Relaxed structures: C2/m CuAl(10-1) on I4/mmm La2BiO2(101)

3 cells of CuAl(10-1) on 4 of La2BiO2(101), with [101] along [13-1]; the film is strained by +4.3% and −4.1% in the plane and +0.5% along its normal. The learned potential PET-MAD placed the film on the substrate, for up to three pairs of terminations. DFT then relaxed up to 6 Å on each side of the interface, with the rest of the substrate held and the rest of the film rigid, and the same atoms of each slab alone.

The interface (60 Al, 12 Bi, 60 Cu, 24 La and 24 O atoms), relaxed in r2SCAN+rVV10:
180
Lattice="-6.0867 7.3502 0 -10.1445 -7.3502 0 0 0 38.4" pbc="T T F"
O -12.174 -0.488 6.868
O -8.117 -0.488 6.868
O -4.059 -0.488 6.868
O -6.088 6.862 6.868
La -14.204 0.541 7.287
La -10.146 0.541 7.287
La -6.089 0.541 7.287
La -2.031 0.541 7.287
La -12.175 -2.219 8.549
La -8.117 -2.219 8.549
La -4.059 -2.219 8.549
La -6.088 5.131 8.549
O -14.205 -1.064 8.827
O -10.147 -1.064 8.827
O -6.089 -1.064 8.827
O -2.031 -1.064 8.827
Bi -10.147 -4.934 9.395
Bi -12.176 2.416 9.395
Bi -8.118 2.416 9.395
Bi -4.06 2.416 9.395
O -12.174 -1.628 10.768
O -8.116 -1.628 10.768
O -4.058 -1.628 10.768
O -6.087 5.722 10.768
La -14.203 -0.469 11.199
La -10.146 -0.469 11.199
La -6.088 -0.469 11.199
La -2.03 -0.469 11.199
La -12.177 -3.518 12.274
La -8.102 -3.526 12.268
La -6.083 3.875 12.336
La -10.161 3.883 12.368
O -10.129 -2.362 12.649
O -14.182 -2.296 12.684
O -6.098 -2.303 12.678
O -8.132 5.044 12.691
Bi -4.292 1.158 13.591
Bi -10.066 -6.335 13.722
Bi -8.264 1.14 13.729
Bi -11.782 1.079 13.827
O -8.049 -3.028 14.583
O -12.168 -2.949 14.61
O -4.135 -2.89 14.734
O -6.059 4.46 14.673
La -14.183 -1.798 15.02
La -10.094 -1.843 14.975
La -6.134 -1.752 15.008
La -8.13 5.589 14.998
La -8.07 -4.83 16.101
La -12.036 -4.691 16.102
La -6.17 2.751 16.326
O -9.978 -3.666 16.532
O -8.129 3.881 16.538
La -10.13 2.924 16.616
O -4.011 3.827 16.783
O -6.248 -3.449 16.924
Bi -4.026 0.181 16.956
Bi -8.318 0.034 17.068
Bi -12.321 0.006 17.32
Bi -6.454 6.805 17.989
Cu -9.285 -3.36 18.483
Cu -5.781 -0.831 18.636
Al -3.884 3.642 18.592
Al -6.653 -3.171 18.7
Cu -2.264 1.408 18.733
Al -10.692 -1.445 19.046
Al -7.222 1.069 19.393
Cu -4.721 1.388 19.432
Al -10.082 -5.437 19.482
Cu -11.651 -3.675 19.47
Cu -8.145 -1.319 19.477
Cu -14.518 0.193 19.624
Cu -9.681 0.718 19.649
Cu -6.228 3.229 19.639
Cu -13.067 -1.723 19.654
Al -3.379 -0.573 19.658
Cu -11.251 2.646 19.891
Cu -7.787 5.101 19.853
Cu -7.679 -4.889 20.396
Al -12.16 0.457 20.415
Al -8.777 2.943 20.362
Al -5.305 5.341 20.378
Cu -4.321 -2.545 20.561
Cu -1 -0.017 20.709
Al -9.352 -3.103 20.899
Al -5.992 -0.763 20.997
Al -2.602 1.902 21.003
Al -12.082 -2.852 21.686
Al -8.704 -0.47 21.683
Al -5.334 1.968 21.706
Cu -13.749 -0.889 21.902
Cu -10.345 1.501 21.922
Cu -6.923 3.969 21.918
Al -9.286 -6.244 22.027
Al -5.999 -3.781 22.055
Al -2.555 -1.402 22.179
Cu -12.882 1.339 22.824
Cu -9.53 3.728 22.813
Cu -6.118 6.231 22.81
Cu -8.341 -4.157 22.935
Al -7.992 1.958 22.93
Cu -4.955 -1.736 22.995
Al -11.415 -0.483 23
Cu -1.581 0.738 23.026
Al -4.619 4.424 22.976
Cu -9.905 -2.267 23.145
Cu -6.501 0.179 23.177
Cu -3.127 2.651 23.197
Al -10.739 -4.503 23.806
Al -7.387 -2.045 23.806
Al -3.996 0.407 23.8
Cu -12.421 -2.485 24.099
Cu -9.039 -0.035 24.099
Cu -5.658 2.415 24.099
Al -14.052 -0.524 24.295
Al -10.67 1.926 24.295
Al -7.289 4.376 24.295
Al -7.374 -5.287 25.092
Al -3.992 -2.837 25.092
Al -0.611 -0.387 25.092
Cu -9.005 -3.324 25.29
Cu -5.624 -0.874 25.29
Cu -2.242 1.576 25.29
Al -10.664 -1.343 25.575
Al -7.282 1.107 25.575
Al -3.901 3.557 25.575
Cu -11.528 -3.566 26.285
Cu -8.146 -1.116 26.285
Cu -4.765 1.334 26.285
Al -10.031 -5.345 26.388
Al -6.649 -2.894 26.388
Cu -13.072 -1.667 26.391
Al -3.268 -0.444 26.388
Cu -9.69 0.783 26.391
Cu -6.309 3.233 26.391
Cu -14.622 0.212 26.538
Cu -11.241 2.662 26.538
Cu -7.859 5.112 26.538
Al -12.079 0.418 27.284
Al -8.698 2.869 27.284
Al -5.316 5.319 27.284
Cu -7.68 -4.906 27.463
Cu -4.299 -2.456 27.463
Cu -0.917 -0.006 27.463
Al -9.321 -2.943 27.72
Al -5.94 -0.493 27.72
Al -2.558 1.957 27.72
Al -12.065 -2.72 28.484
Al -8.684 -0.27 28.484
Al -5.302 2.18 28.484
Cu -13.728 -0.839 28.709
Cu -10.346 1.611 28.709
Cu -6.965 4.061 28.709
Al -9.272 -6.206 28.934
Al -5.89 -3.756 28.934
Al -2.509 -1.306 28.934
Cu -12.879 1.411 29.652
Cu -9.498 3.861 29.652
Cu -6.116 6.311 29.652
Cu -8.379 -4.075 29.788
Cu -4.997 -1.625 29.788
Cu -1.616 0.825 29.788
Cu -9.883 -2.16 29.924
Cu -6.501 0.29 29.924
Cu -3.12 2.74 29.924
Al -11.343 -0.325 30.121
Al -7.962 2.125 30.121
Al -4.58 4.575 30.121
Al -10.822 -4.329 30.587
Al -7.441 -1.879 30.587
Al -4.059 0.571 30.587
Cu -12.404 -2.382 30.849
Cu -9.023 0.068 30.849
Cu -5.641 2.518 30.849
Al -13.862 -0.394 31.186
Al -10.481 2.056 31.186
Al -7.099 4.506 31.186
Al -10.036 -6.629 31.571
Al -6.654 -4.179 31.571
Al -3.273 -1.729 31.571

The strained slab of C2/m CuAl(10-1) alone (60 Al and 60 Cu atoms), relaxed in r2SCAN+rVV10:
120
Lattice="-6.0867 7.3502 0 -10.1445 -7.3502 0 0 0 25.92" pbc="T T F"
Cu -9.059 -3.359 6.537
Cu -5.677 -0.909 6.537
Cu -2.295 1.541 6.537
Al -10.627 -1.415 6.886
Al -7.245 1.035 6.886
Al -3.864 3.485 6.886
Al -10.058 -5.451 7.217
Cu -11.542 -3.613 7.238
Al -6.676 -3.001 7.217
Cu -8.16 -1.163 7.238
Al -3.295 -0.551 7.217
Cu -4.779 1.288 7.238
Cu -13.061 -1.724 7.497
Cu -9.68 0.726 7.497
Cu -6.298 3.176 7.497
Cu -14.607 0.194 7.787
Cu -11.225 2.644 7.787
Cu -7.844 5.094 7.786
Al -12.146 0.451 8.167
Al -8.765 2.901 8.167
Al -5.383 5.351 8.167
Cu -7.686 -4.924 8.375
Cu -4.304 -2.474 8.375
Cu -0.923 -0.024 8.375
Al -9.308 -3.082 8.837
Al -5.927 -0.633 8.837
Al -2.545 1.818 8.837
Al -12.057 -2.879 9.515
Al -8.675 -0.429 9.515
Al -5.294 2.021 9.515
Cu -13.697 -0.926 9.781
Cu -10.316 1.524 9.781
Cu -6.934 3.975 9.781
Al -9.333 -6.206 9.955
Al -5.951 -3.756 9.955
Al -2.57 -1.306 9.955
Cu -12.881 1.347 10.624
Cu -9.499 3.797 10.623
Cu -6.118 6.247 10.623
Cu -8.32 -4.137 10.849
Cu -4.938 -1.687 10.849
Al -11.378 -0.466 10.776
Cu -1.557 0.763 10.849
Al -7.997 1.985 10.776
Al -4.615 4.434 10.776
Cu -9.869 -2.229 11.023
Cu -6.488 0.221 11.023
Cu -3.106 2.671 11.023
Al -10.743 -4.458 11.638
Al -7.362 -2.008 11.638
Al -3.98 0.442 11.638
Cu -12.406 -2.45 11.936
Cu -9.024 0 11.936
Cu -5.643 2.45 11.936
Al -14.037 -0.49 12.132
Al -10.656 1.96 12.132
Al -7.274 4.41 12.132
Al -7.359 -5.252 12.929
Al -3.978 -2.802 12.929
Al -0.596 -0.352 12.929
Cu -8.991 -3.29 13.127
Cu -5.609 -0.84 13.127
Cu -2.227 1.61 13.127
Al -10.649 -1.309 13.412
Al -7.268 1.141 13.412
Al -3.886 3.591 13.412
Cu -11.513 -3.532 14.122
Cu -8.131 -1.082 14.122
Cu -4.75 1.368 14.122
Al -10.016 -5.31 14.225
Al -6.634 -2.86 14.225
Cu -13.057 -1.633 14.228
Al -3.253 -0.41 14.225
Cu -9.675 0.817 14.228
Cu -6.294 3.267 14.228
Cu -14.607 0.246 14.374
Cu -11.226 2.696 14.374
Cu -7.844 5.146 14.374
Al -12.064 0.453 15.12
Al -8.683 2.903 15.12
Al -5.301 5.353 15.12
Cu -7.666 -4.872 15.3
Cu -4.284 -2.422 15.3
Cu -0.903 0.028 15.3
Al -9.306 -2.909 15.557
Al -5.925 -0.459 15.557
Al -2.543 1.991 15.557
Al -12.05 -2.686 16.321
Al -8.669 -0.236 16.321
Al -5.287 2.214 16.321
Cu -13.713 -0.805 16.545
Cu -10.332 1.645 16.545
Cu -6.95 4.095 16.545
Al -9.257 -6.171 16.771
Al -5.875 -3.721 16.771
Al -2.494 -1.271 16.771
Cu -12.864 1.445 17.489
Cu -9.483 3.895 17.489
Cu -6.101 6.345 17.489
Cu -8.364 -4.041 17.625
Cu -4.983 -1.591 17.625
Cu -1.601 0.86 17.625
Cu -9.868 -2.126 17.761
Cu -6.486 0.324 17.761
Cu -3.105 2.774 17.761
Al -11.328 -0.29 17.958
Al -7.947 2.159 17.958
Al -4.565 4.61 17.958
Al -10.807 -4.295 18.424
Al -7.426 -1.845 18.424
Al -4.044 0.605 18.424
Cu -12.389 -2.348 18.686
Cu -9.008 0.102 18.686
Cu -5.627 2.552 18.686
Al -13.847 -0.36 19.023
Al -10.466 2.09 19.023
Al -7.084 4.54 19.023
Al -10.021 -6.595 19.408
Al -6.639 -4.145 19.408
Al -3.258 -1.695 19.408

The interface (60 Al, 12 Bi, 60 Cu, 24 La and 24 O atoms), relaxed in r2SCAN+rVV10:
180
Lattice="-6.0867 7.3502 0 -10.1445 -7.3502 0 0 0 38.4" pbc="T T F"
O -12.174 -0.488 6.836
O -8.117 -0.488 6.836
O -4.059 -0.488 6.836
O -6.088 6.862 6.836
La -14.204 0.541 7.255
La -10.146 0.541 7.255
La -6.089 0.541 7.255
La -2.031 0.541 7.255
La -12.175 -2.219 8.517
La -8.117 -2.219 8.517
La -4.059 -2.219 8.517
La -6.088 5.131 8.517
O -14.205 -1.064 8.795
O -10.147 -1.064 8.795
O -6.089 -1.064 8.795
O -2.031 -1.064 8.795
Bi -10.147 -4.934 9.363
Bi -12.176 2.416 9.363
Bi -8.118 2.416 9.363
Bi -4.06 2.416 9.363
O -12.174 -1.628 10.736
O -8.116 -1.628 10.736
O -4.058 -1.628 10.736
O -6.087 5.722 10.736
La -14.203 -0.469 11.167
La -10.146 -0.469 11.167
La -6.088 -0.469 11.167
La -2.03 -0.469 11.167
La -6.088 3.828 12.24
La -12.175 -3.505 12.284
La -8.117 -3.479 12.328
La -10.133 3.853 12.302
O -14.22 -2.326 12.624
O -8.108 5.047 12.635
O -10.155 -2.32 12.658
O -6.055 -2.317 12.662
Bi -4.079 1.087 13.57
Bi -8.386 1.106 13.718
Bi -9.918 -6.287 13.763
Bi -12.053 1.113 13.754
O -12.227 -2.894 14.581
O -8.11 -2.882 14.612
O -6.126 4.36 14.588
O -10.024 4.387 14.711
La -14.235 -1.738 14.917
La -8.091 5.632 14.905
La -10.174 -1.75 14.987
La -6.027 -1.833 14.998
La -5.981 2.546 16.071
La -12.11 -4.65 16.179
La -8.174 -4.522 16.345
O -10.192 -3.549 16.399
La -10.215 2.716 16.442
O -6.092 -3.588 16.513
O -4.07 3.896 16.621
Bi -3.838 0.063 17.193
O -7.977 3.214 17.16
Bi -7.899 -0.281 17.377
Bi -12.891 -0.024 17.693
Bi -6.346 6.247 17.795
Al -3.894 4.651 18.286
Al -10.362 0.186 18.788
Al -7.596 2.7 18.826
Cu -5.872 0.677 18.968
Cu -12.416 -4.338 19.223
Cu -8.961 -1.929 19.155
Al -10.733 -6.25 19.442
Al -4 -1.436 19.488
Al -7.369 -3.807 19.729
Al -11.385 -2.255 19.659
Al -4.655 2.582 19.906
Cu -9.848 -4.087 19.986
Cu -6.446 -1.607 19.979
Cu -3.081 0.812 19.955
Cu -14.354 1.334 20.075
Cu -6.088 4.441 20.052
Cu -4.949 -3.518 20.192
Cu -1.562 -1.06 20.225
Al -7.981 0.13 20.289
Cu -9.504 1.959 20.294
Cu -12.851 -0.549 20.41
Al -11.924 1.671 20.932
Al -15.319 -0.775 20.99
Al -8.609 4.16 20.958
Cu -13.722 -2.781 21.09
Cu -10.33 -0.329 21.208
Cu -6.965 2.19 21.188
Al -5.294 0.28 21.389
Al -12.005 -4.603 21.525
Al -8.768 -2.244 21.547
Al -9.277 -4.886 22.194
Al -5.96 -2.376 22.227
Al -2.547 0.059 22.199
Cu -6.958 5.436 22.448
Cu -13.729 0.558 22.468
Cu -10.378 3.016 22.468
Al -12.084 -1.506 22.61
Al -5.291 3.448 22.588
Al -8.738 1.023 22.777
Cu -14.585 -1.693 23.387
Cu -11.239 0.751 23.379
Cu -7.824 3.236 23.379
Al -6.619 -4.78 23.512
Cu -13.068 -3.573 23.537
Al -3.252 -2.331 23.527
Al -16.08 0.104 23.525
Cu -6.29 1.345 23.518
Cu -9.697 -1.122 23.556
Cu -4.763 -0.551 23.642
Cu -11.511 -5.481 23.694
Cu -8.126 -3.018 23.73
Al -10.635 -3.251 24.359
Al -7.253 -0.801 24.359
Al -3.872 1.649 24.359
Cu -8.974 -5.233 24.643
Cu -5.592 -2.783 24.643
Cu -2.211 -0.333 24.643
Al -13.43 0.157 24.84
Al -10.048 2.607 24.84
Al -6.667 5.057 24.84
Al -14.021 -2.431 25.636
Al -10.639 0.019 25.636
Al -7.258 2.469 25.636
Cu -12.389 -4.393 25.834
Cu -9.008 -1.943 25.834
Cu -5.626 0.507 25.834
Al -10.731 -6.374 26.119
Al -7.349 -3.924 26.119
Al -3.968 -1.474 26.119
Cu -9.863 -4.152 26.749
Cu -6.482 -1.702 26.749
Cu -3.1 0.749 26.749
Cu -14.404 1.293 26.9
Cu -11.022 3.743 26.9
Cu -7.641 6.193 26.9
Al -11.362 -2.381 26.998
Al -7.981 0.069 26.998
Al -4.599 2.519 26.998
Cu -12.852 -0.588 27.07
Cu -9.47 1.862 27.07
Cu -6.089 4.312 27.07
Al -15.403 -0.785 27.802
Al -12.022 1.665 27.802
Al -8.64 4.115 27.802
Cu -13.73 -2.786 28.028
Cu -10.349 -0.336 28.028
Cu -6.967 2.115 28.028
Al -12.071 -4.806 28.241
Al -8.69 -2.356 28.241
Al -5.308 0.094 28.241
Al -9.313 -5.036 28.957
Al -5.931 -2.586 28.957
Al -2.55 -0.136 28.957
Cu -13.754 0.477 29.191
Cu -10.373 2.927 29.191
Cu -6.991 5.377 29.191
Al -12.132 -1.491 29.61
Al -8.751 0.959 29.61
Al -5.369 3.409 29.61
Cu -14.604 -1.77 30.236
Cu -11.223 0.68 30.236
Cu -7.841 3.13 30.236
Cu -13.045 -3.671 30.26
Cu -9.663 -1.221 30.26
Cu -6.282 1.229 30.26
Cu -11.529 -5.565 30.483
Cu -8.148 -3.115 30.483
Cu -4.766 -0.665 30.483
Al -16.113 -0.028 30.675
Al -12.731 2.422 30.675
Al -9.35 4.872 30.675
Al -10.597 -3.378 30.883
Al -7.216 -0.928 30.883
Al -3.834 1.523 30.883
Cu -8.989 -5.314 31.332
Cu -5.607 -2.864 31.332
Cu -2.226 -0.414 31.332
Al -13.489 0.034 31.596
Al -10.108 2.484 31.596
Al -6.726 4.934 31.596

The strained slab of C2/m CuAl(10-1) alone (60 Al and 60 Cu atoms), relaxed in r2SCAN+rVV10:
120
Lattice="-6.0867 7.3502 0 -10.1445 -7.3502 0 0 0 25.92" pbc="T T F"
Al -13.991 -2.26 6.593
Al -10.608 0.189 6.592
Al -7.23 2.638 6.594
Cu -12.4 -4.286 6.826
Cu -9.017 -1.836 6.825
Cu -5.637 0.613 6.825
Al -10.788 -6.227 7.292
Al -7.406 -3.778 7.292
Al -4.024 -1.327 7.292
Al -11.357 -2.222 7.477
Al -7.976 0.226 7.484
Al -4.596 2.678 7.475
Cu -9.857 -4.039 7.686
Cu -6.475 -1.589 7.685
Cu -3.094 0.862 7.686
Cu -8.339 -5.939 7.888
Cu -4.958 -3.489 7.888
Cu -1.577 -1.039 7.888
Cu -12.853 -0.491 7.984
Cu -9.472 1.961 7.981
Cu -6.09 4.41 7.984
Al -15.331 -0.763 8.588
Al -11.949 1.687 8.587
Al -8.568 4.138 8.588
Cu -13.734 -2.737 9.005
Cu -10.351 -0.286 9.005
Cu -6.971 2.164 9.006
Al -12.075 -4.566 9.208
Al -8.694 -2.116 9.207
Al -5.312 0.335 9.207
Al -9.329 -4.797 9.934
Al -5.947 -2.346 9.934
Al -2.566 0.104 9.934
Cu -13.749 0.552 10.164
Cu -10.367 3.002 10.164
Cu -6.986 5.452 10.164
Al -12.082 -1.462 10.378
Al -8.701 0.989 10.38
Al -5.319 3.438 10.379
Cu -14.622 -1.671 11.123
Cu -11.24 0.779 11.123
Cu -7.859 3.23 11.123
Al -10.011 -7.22 11.209
Al -6.63 -4.77 11.208
Al -3.248 -2.32 11.209
Cu -13.071 -3.549 11.285
Cu -9.689 -1.099 11.285
Cu -6.307 1.351 11.286
Cu -11.521 -5.451 11.418
Cu -8.14 -3.001 11.418
Cu -4.758 -0.551 11.417
Al -10.645 -3.236 12.078
Al -7.263 -0.786 12.078
Al -3.882 1.665 12.078
Cu -8.984 -5.218 12.362
Cu -5.602 -2.768 12.362
Cu -2.221 -0.318 12.362
Al -13.439 0.172 12.559
Al -10.058 2.622 12.559
Al -6.676 5.072 12.559
Al -14.031 -2.416 13.356
Al -10.649 0.034 13.356
Al -7.268 2.484 13.356
Cu -12.399 -4.378 13.554
Cu -9.018 -1.928 13.554
Cu -5.636 0.522 13.554
Al -10.741 -6.359 13.839
Al -7.359 -3.909 13.839
Al -3.978 -1.459 13.839
Cu -9.873 -4.136 14.468
Cu -6.492 -1.686 14.468
Cu -3.11 0.764 14.468
Cu -14.414 1.308 14.62
Cu -11.032 3.758 14.62
Cu -7.651 6.208 14.62
Al -11.372 -2.366 14.717
Al -7.991 0.084 14.717
Al -4.609 2.534 14.717
Cu -12.861 -0.573 14.789
Cu -9.48 1.877 14.789
Cu -6.098 4.328 14.789
Al -15.413 -0.77 15.521
Al -12.032 1.68 15.521
Al -8.65 4.13 15.521
Cu -13.74 -2.771 15.748
Cu -10.358 -0.321 15.748
Cu -6.977 2.13 15.748
Al -12.081 -4.791 15.961
Al -8.7 -2.341 15.961
Al -5.318 0.109 15.961
Al -9.323 -5.021 16.677
Al -5.941 -2.571 16.677
Al -2.56 -0.121 16.677
Cu -13.764 0.492 16.91
Cu -10.383 2.942 16.91
Cu -7.001 5.392 16.91
Al -12.142 -1.476 17.329
Al -8.761 0.974 17.329
Al -5.379 3.424 17.329
Cu -13.055 -3.656 17.98
Cu -14.614 -1.755 17.956
Cu -9.673 -1.206 17.98
Cu -11.232 0.695 17.956
Cu -6.292 1.244 17.98
Cu -7.851 3.145 17.956
Cu -11.539 -5.55 18.202
Cu -8.157 -3.1 18.202
Cu -4.776 -0.65 18.202
Al -16.122 -0.013 18.394
Al -12.741 2.437 18.394
Al -9.359 4.887 18.394
Al -10.607 -3.362 18.603
Al -7.226 -0.912 18.603
Al -3.844 1.538 18.603
Cu -8.999 -5.299 19.052
Cu -5.617 -2.849 19.052
Cu -2.236 -0.399 19.052
Al -13.499 0.049 19.315
Al -10.118 2.499 19.315
Al -6.736 4.949 19.315

The interface (60 Al, 12 Bi, 60 Cu, 24 La and 24 O atoms), relaxed in r2SCAN+rVV10:
180
Lattice="-6.0867 7.3502 0 -10.1445 -7.3502 0 0 0 38.4" pbc="T T F"
Bi -10.148 -4.334 7.135
Bi -6.09 -4.334 7.135
Bi -8.119 3.016 7.135
Bi -4.061 3.016 7.135
O -12.172 -0.755 7.254
O -8.114 -0.755 7.254
O -4.056 -0.755 7.254
O -6.085 6.595 7.254
La -14.201 0.27 7.436
La -10.143 0.27 7.436
La -6.085 0.27 7.436
La -2.028 0.27 7.436
La -12.173 -2.332 8.933
La -8.116 -2.332 8.933
La -4.058 -2.332 8.933
La -6.087 5.018 8.933
O -14.201 -1.139 9.29
O -10.144 -1.139 9.29
O -6.086 -1.139 9.29
O -2.028 -1.139 9.29
Bi -10.143 -5.125 10.044
Bi -12.172 2.225 10.044
Bi -8.114 2.225 10.044
Bi -4.057 2.225 10.044
O -12.172 -1.705 11.273
O -8.114 -1.705 11.273
O -4.056 -1.705 11.273
O -6.085 5.646 11.273
La -14.202 -0.546 11.546
La -10.145 -0.546 11.546
La -6.087 -0.547 11.546
La -2.029 -0.546 11.546
La -6.067 3.819 12.659
La -12.139 -3.485 12.801
La -10.167 3.891 12.771
La -8.127 -3.403 12.896
O -14.178 -2.391 13.147
O -8.105 4.991 13.128
O -6.099 -2.274 13.247
O -10.149 -2.296 13.29
Bi -8.4 1.027 14.072
Bi -3.855 0.996 14.104
Bi -9.768 -6.3 14.266
Bi -12.49 1.063 14.276
O -6.095 4.34 14.99
O -4.053 -2.778 15.104
O -12.169 -2.983 15.18
O -8.064 -2.781 15.312
La -8.049 5.614 15.334
La -14.207 -1.883 15.433
La -6.057 -1.635 15.487
La -10.185 -1.8 15.626
La -6.159 2.356 16.145
La -10.136 2.726 16.535
La -12.184 -4.838 16.664
O -8.07 3.694 16.829
La -8.028 -4.566 16.9
O -4.178 3.563 16.893
O -10.164 -3.778 17
O -5.883 -3.32 17.275
Al -11.731 0.507 18.206
Al -14.422 -0.42 18.489
Al -7.465 4.14 18.453
Al -4.862 3.479 18.58
Al -8.922 0.637 18.804
Cu -10.517 -3.797 19.037
Al -12.22 -1.909 18.992
Al -5.749 -3.177 19.099
Cu -3.806 1.203 19.106
Cu -7.324 -1.183 19.178
Al -2.31 -0.789 19.183
Al -6.164 0.941 19.52
Al -9.088 -5.684 19.901
Al -9.612 -1.7 19.949
Cu -4.806 -1.028 19.996
Cu -1.373 1.322 20.012
Cu -8.085 -3.477 20.057
Cu -12.674 1.934 20.066
Cu -9.34 4.428 20.1
Al -2.739 3.173 20.174
Cu -7.836 2.47 20.319
Cu -4.291 5.019 20.348
Cu -5.984 6.792 20.291
Cu -11.107 0.013 20.551
Al -10.296 2.3 20.816
Al -13.567 -0.199 21.106
Al -6.842 4.644 21.067
Cu -5.169 2.719 21.192
Cu -8.622 0.257 21.278
Cu -11.992 -2.176 21.429
Al -10.329 -3.966 21.527
Al -6.899 -1.601 21.492
Al -3.584 0.765 21.473
Al -4.179 -1.815 22.232
Al -7.565 -4.266 22.258
Al -0.828 0.656 22.277
Cu -12.001 1.174 22.516
Cu -8.68 3.564 22.472
Cu -5.254 6 22.534
Al -6.932 1.555 22.606
Al -10.309 -0.907 22.797
Al -3.609 4.009 22.78
Cu -9.472 1.342 23.431
Cu -12.867 -1.087 23.493
Cu -6.122 3.762 23.463
Cu -11.322 -2.99 23.648
Cu -7.91 -0.525 23.592
Al -14.38 0.688 23.598
Cu -4.57 1.895 23.578
Al -10.964 3.15 23.552
Al -7.61 5.574 23.563
Cu -9.786 -4.885 23.749
Cu -6.39 -2.439 23.735
Cu -3.019 0.012 23.726
Al -8.897 -2.676 24.412
Al -5.515 -0.226 24.412
Al -2.134 2.224 24.412
Cu -7.236 -4.659 24.696
Cu -3.854 -2.208 24.696
Cu -0.473 0.242 24.696
Al -11.691 0.731 24.892
Al -8.31 3.181 24.892
Al -4.928 5.631 24.892
Al -12.283 -1.857 25.689
Al -8.901 0.593 25.689
Al -5.52 3.044 25.689
Cu -10.651 -3.819 25.887
Cu -7.27 -1.369 25.887
Cu -3.888 1.081 25.887
Al -8.993 -5.8 26.172
Al -5.611 -3.35 26.172
Al -2.23 -0.9 26.172
Cu -8.118 -3.578 26.782
Cu -4.737 -1.128 26.782
Cu -1.355 1.322 26.782
Al -9.63 -1.815 27.048
Al -6.248 0.635 27.048
Cu -12.655 1.86 26.954
Al -2.867 3.085 27.048
Cu -9.274 4.31 26.954
Cu -5.892 6.76 26.954
Cu -11.126 -0.006 27.174
Cu -7.744 2.444 27.174
Cu -4.363 4.894 27.174
Al -13.678 -0.192 27.868
Al -10.297 2.258 27.868
Al -6.915 4.708 27.868
Cu -11.952 -2.266 28.01
Cu -8.571 0.185 28.01
Cu -5.189 2.635 28.01
Al -10.324 -4.249 28.298
Al -6.942 -1.798 28.298
Al -3.561 0.651 28.298
Al -7.565 -4.481 28.968
Al -4.184 -2.031 28.968
Al -0.802 0.419 28.968
Cu -12.03 1.06 29.443
Cu -8.649 3.51 29.443
Cu -5.267 5.96 29.443
Al -10.424 -0.894 29.659
Al -7.043 1.556 29.659
Al -3.661 4.006 29.659
Cu -12.87 -1.179 30.026
Cu -9.489 1.271 30.026
Cu -6.107 3.721 30.026
Cu -11.332 -3.09 30.278
Cu -7.951 -0.64 30.278
Cu -4.569 1.81 30.278
Cu -9.808 -4.999 30.544
Cu -6.426 -2.549 30.544
Cu -3.045 -0.099 30.544
Al -14.38 0.507 30.668
Al -10.999 2.957 30.668
Al -7.617 5.407 30.668
Al -8.894 -2.794 30.858
Al -5.512 -0.344 30.858
Al -2.131 2.106 30.858
Cu -7.327 -4.718 31.311
Cu -3.945 -2.268 31.311
Cu -0.564 0.182 31.311
